Relaxed structures from a DFT study of gaseous TaF3Cl2; name: dichlorotrifluorotantalum

They can include metastable forms and fragments. An ion may have rearranged or come apart. Learned potentials proposed many of the starting structures.

The neutral form of TaF3Cl2 (2 Cl, 3 F and 1 Ta atoms, singlet), relaxed in ωB97X-D3(BJ):
6
pbc="F F F"
Ta 0.032 -0.028 0.045
F 1.267 1.381 0.153
F 0.993 -0.874 1.38
F -1.125 -1.506 0.043
Cl 0.517 -0.349 -2.15
Cl -1.684 1.377 0.528

The cation of TaF3Cl2 (2 Cl, 3 F and 1 Ta atoms, charge +1, doublet), relaxed in ωB97X-D3(BJ):
6
pbc="F F F"
Ta 0.224 -0.122 0.161
F 1.756 0.818 -0.027
F 0.082 -0.21 1.975
F 0.449 -1.874 -0.232
Cl -0.635 0.427 -2.025
Cl -1.877 0.961 0.148

The anion of TaF3Cl2 (2 Cl, 3 F and 1 Ta atoms, charge -1, doublet), relaxed in ωB97X-D3(BJ):
6
pbc="F F F"
Ta -0.035 -0.032 -0.02
F 0.81 1.38 -0.994
F 0.717 0.08 1.737
F -1.325 -1.271 -0.637
Cl 1.694 -1.597 -0.712
Cl -1.86 1.44 0.626
